Relaxed structures: Fm-3m HfC(100) on P6/mmm HfB2(0001)

5 cells of HfC(100) on 6 of HfB2(0001), with [011] along [11-20]; the film is strained by −0.6% and −4.3% in the plane and +0.9% along its normal. The learned potential PET-MAD placed the film on the substrate, for up to three pairs of terminations. DFT then relaxed up to 6 Å on each side of the interface, with the rest of the substrate held and the rest of the film rigid, and the same atoms of each slab alone.

The interface (48 B, 25 C and 49 Hf atoms), relaxed in r2SCAN+rVV10:
122
Lattice="3.1328 0 0 0 16.2784 0 0 0 38.4" pbc="T T F"
B 1.568 0.901 7.332
B 0.004 1.806 7.333
B 0.001 3.614 7.332
B 1.57 4.519 7.333
B 1.568 6.327 7.332
B 0.004 7.232 7.333
B 0.001 9.04 7.332
B 1.57 9.945 7.333
B 1.568 11.754 7.332
B 0.004 12.658 7.333
B 0.001 14.467 7.332
B 1.57 15.371 7.333
Hf 1.566 2.711 8.937
Hf 3.132 5.424 8.937
Hf 1.566 8.137 8.937
Hf 3.132 10.85 8.937
Hf 1.566 13.563 8.937
Hf 3.132 16.276 8.937
B 1.567 0.902 10.684
B 0 1.806 10.684
B 0.001 3.616 10.684
B 1.567 4.52 10.684
B 1.567 6.329 10.684
B 0 7.233 10.684
B 0.001 9.042 10.684
B 1.567 9.946 10.684
B 1.567 11.755 10.684
B 0 12.659 10.684
B 0.001 14.468 10.684
B 1.567 15.372 10.684
Hf 0 0 12.405
Hf 1.566 2.713 12.405
Hf 0 5.426 12.405
Hf 1.566 8.139 12.405
Hf 0 10.852 12.405
Hf 1.566 13.565 12.405
B 1.566 0.904 14.143
B 0 1.809 14.143
B 0 3.617 14.143
B 1.566 4.522 14.143
B 1.566 6.33 14.143
B 0 7.235 14.143
B 0 9.043 14.143
B 1.566 9.948 14.143
B 1.566 11.757 14.143
B 0 12.661 14.143
B 0 14.47 14.143
B 1.566 15.374 14.143
Hf 1.567 2.713 15.817
Hf 0 5.441 15.855
Hf 1.567 8.144 15.902
Hf 0 10.852 15.923
Hf 1.567 13.561 15.902
Hf 0 16.263 15.855
B 1.567 0.914 17.525
B 0.001 1.82 17.502
B 0.001 3.607 17.502
B 1.567 4.512 17.525
B 1.567 6.302 17.631
B 1.567 15.402 17.631
B 0.001 7.204 17.661
B 0.001 9.023 17.694
B 1.567 9.925 17.706
B 1.567 11.78 17.706
B 0.001 12.682 17.694
B 0.001 14.501 17.661
Hf 1.567 2.713 19.177
Hf 0.001 0.225 19.274
Hf 0.001 5.201 19.274
Hf 0.001 10.853 19.396
Hf 1.568 8.005 19.456
Hf 1.568 13.7 19.456
C 1.569 1.055 21.099
C 1.569 4.372 21.099
C 1.569 10.853 21.47
Hf 0.002 2.714 21.705
C 1.569 7.65 21.814
C 1.569 14.056 21.814
Hf 0.004 6.082 21.91
Hf 0.004 15.624 21.91
Hf 0.003 9.246 21.954
Hf 0.003 12.46 21.954
C 0.003 2.714 23.995
C 0.004 5.955 24.104
C 0.004 15.751 24.104
Hf 1.57 1.093 24.209
Hf 1.57 4.335 24.209
Hf 1.57 7.605 24.195
C 0.004 9.24 24.163
C 0.004 12.466 24.163
Hf 1.57 14.101 24.195
Hf 1.57 10.853 24.252
C 1.57 1.086 26.495
Hf 0.004 2.714 26.495
C 1.57 4.342 26.495
Hf 0.004 5.969 26.495
C 1.57 7.597 26.495
Hf 0.004 9.225 26.495
C 1.57 10.853 26.495
Hf 0.004 12.481 26.495
C 1.57 14.109 26.495
Hf 0.004 15.736 26.495
Hf 1.571 1.086 28.787
C 0.001 2.711 28.849
Hf 1.571 4.342 28.787
C 0.001 5.967 28.849
Hf 1.571 7.598 28.787
C 0.001 9.223 28.849
Hf 1.571 10.853 28.787
C 0.001 12.479 28.849
Hf 1.571 14.109 28.787
C 0.001 15.734 28.849
Hf 0.003 2.713 31.068
Hf 0.003 5.968 31.068
Hf 0.003 9.224 31.068
Hf 0.003 12.48 31.068
Hf 0.003 15.736 31.068
C 1.569 1.083 31.16
C 1.569 4.339 31.16
C 1.569 7.595 31.16
C 1.569 10.85 31.16
C 1.569 14.106 31.16

The strained slab of Fm-3m HfC(100) alone (25 C and 25 Hf atoms), relaxed in r2SCAN+rVV10:
50
Lattice="3.1328 0 0 0 16.2784 0 0 0 22.4" pbc="T T F"
C 1.577 1.087 6.519
C 1.577 4.343 6.519
C 1.577 7.598 6.519
C 1.577 10.854 6.519
C 1.577 14.11 6.519
Hf 0.011 2.716 6.599
Hf 0.011 5.972 6.599
Hf 0.011 9.227 6.599
Hf 0.011 12.483 6.599
Hf 0.011 15.739 6.599
C 0.011 2.715 8.85
C 0.011 5.971 8.85
C 0.011 9.227 8.85
C 0.011 12.482 8.85
C 0.011 15.738 8.85
Hf 1.577 1.088 8.882
Hf 1.577 4.343 8.882
Hf 1.577 7.599 8.882
Hf 1.577 10.855 8.882
Hf 1.577 14.11 8.882
C 1.577 1.088 11.2
Hf 0.011 2.716 11.2
C 1.577 4.343 11.2
Hf 0.011 5.971 11.2
C 1.577 7.599 11.2
Hf 0.011 9.227 11.2
C 1.577 10.855 11.2
Hf 0.011 12.482 11.2
C 1.577 14.11 11.2
Hf 0.011 15.738 11.2
Hf 1.578 1.088 13.493
Hf 1.578 4.343 13.493
Hf 1.578 7.599 13.493
Hf 1.578 10.855 13.493
Hf 1.578 14.111 13.493
C 0.009 2.713 13.555
C 0.009 5.969 13.555
C 0.009 9.225 13.555
C 0.009 12.48 13.555
C 0.009 15.736 13.555
Hf 0.01 2.715 15.774
Hf 0.01 5.97 15.774
Hf 0.01 9.226 15.774
Hf 0.01 12.482 15.774
Hf 0.01 15.737 15.774
C 1.576 1.085 15.865
C 1.576 4.341 15.865
C 1.576 7.596 15.865
C 1.576 10.852 15.865
C 1.576 14.108 15.865

The interface (48 B, 25 C and 49 Hf atoms), relaxed in r2SCAN+rVV10:
122
Lattice="3.1328 0 0 0 16.2784 0 0 0 38.4" pbc="T T F"
Hf 3.131 0.001 7.474
Hf 1.565 2.714 7.474
Hf 3.131 5.427 7.474
Hf 1.565 8.14 7.474
Hf 3.131 10.853 7.474
Hf 1.565 13.566 7.474
B 1.564 0.903 9.189
B 3.13 1.807 9.189
B 3.13 3.616 9.189
B 1.564 4.52 9.189
B 1.564 6.329 9.189
B 3.13 7.233 9.189
B 3.13 9.042 9.189
B 1.564 9.946 9.189
B 1.564 11.755 9.189
B 3.13 12.659 9.189
B 3.13 14.468 9.189
B 1.564 15.372 9.189
Hf 3.131 0 10.896
Hf 1.565 2.713 10.896
Hf 3.131 5.426 10.896
Hf 1.565 8.139 10.896
Hf 3.131 10.852 10.896
Hf 1.565 13.566 10.896
B 1.566 0.904 12.63
B 0 1.809 12.63
B 0 3.617 12.63
B 1.566 4.522 12.63
B 1.566 6.33 12.63
B 0 7.235 12.63
B 0 9.043 12.63
B 1.566 9.948 12.63
B 1.566 11.757 12.63
B 0 12.661 12.63
B 0 14.47 12.63
B 1.566 15.374 12.63
Hf 0 0 14.367
Hf 1.566 2.713 14.367
Hf 0 5.426 14.367
Hf 1.566 8.139 14.367
Hf 0 10.852 14.367
Hf 1.566 13.565 14.367
B 1.566 0.889 16.128
B 0 1.794 16.098
B 0 3.607 16.059
B 1.566 4.513 16.093
B 1.566 6.328 16.087
B 0 7.235 16.057
B 0 9.05 16.083
B 1.566 9.957 16.098
B 1.566 11.762 16.135
B 0 12.669 16.084
B 0 14.478 16.11
B 1.566 15.383 16.151
Hf 1.566 2.707 17.776
Hf 0 5.412 17.799
Hf 1.566 8.128 17.759
Hf 1.566 13.585 17.843
Hf 0 10.862 17.877
Hf 0 0.014 17.986
B 0 3.625 19.314
B 0 7.207 19.371
B 0 8.957 19.414
B 0 12.679 19.387
B 0 1.935 19.494
B 1.566 9.844 19.492
B 0 14.41 19.463
B 1.566 4.49 19.667
B 1.566 6.314 19.653
B 1.566 1.112 19.794
B 1.566 11.757 19.856
B 1.566 15.242 19.895
C 1.566 5.214 21.239
C 1.566 1.835 21.514
Hf 0 0.21 21.564
Hf 0 3.531 21.62
C 1.566 11.627 21.61
C 1.566 14.864 21.594
Hf 0 6.857 21.716
Hf 0 9.964 21.656
Hf 3.132 13.221 21.703
C 1.566 8.391 21.843
C 0 0.245 23.906
Hf 1.566 1.858 23.938
C 0 3.499 23.888
C 0 13.271 23.949
Hf 1.566 5.13 24.009
C 0 6.732 23.977
Hf 1.566 8.403 24.024
C 0 10.024 23.992
Hf 1.566 11.627 23.976
Hf 1.566 14.907 23.953
Hf 0 0.244 26.297
C 1.566 1.871 26.297
Hf 0 3.499 26.297
C 1.566 5.127 26.297
Hf 0 6.755 26.297
C 1.566 8.383 26.297
Hf 0 10.011 26.297
C 1.566 11.639 26.297
Hf 0 13.266 26.297
C 1.566 14.894 26.297
Hf 1.567 1.872 28.59
Hf 1.567 5.127 28.59
Hf 1.567 8.383 28.59
Hf 1.567 11.639 28.59
Hf 1.567 14.894 28.59
C 3.13 0.241 28.651
C 3.13 3.497 28.651
C 3.13 6.753 28.651
C 3.13 10.008 28.651
C 3.13 13.264 28.651
Hf 3.132 0.243 30.871
Hf 3.132 3.498 30.871
Hf 3.132 6.754 30.871
Hf 3.132 10.01 30.871
Hf 3.132 13.265 30.871
C 1.565 1.869 30.962
C 1.565 5.124 30.962
C 1.565 8.38 30.962
C 1.565 11.636 30.962
C 1.565 14.891 30.962
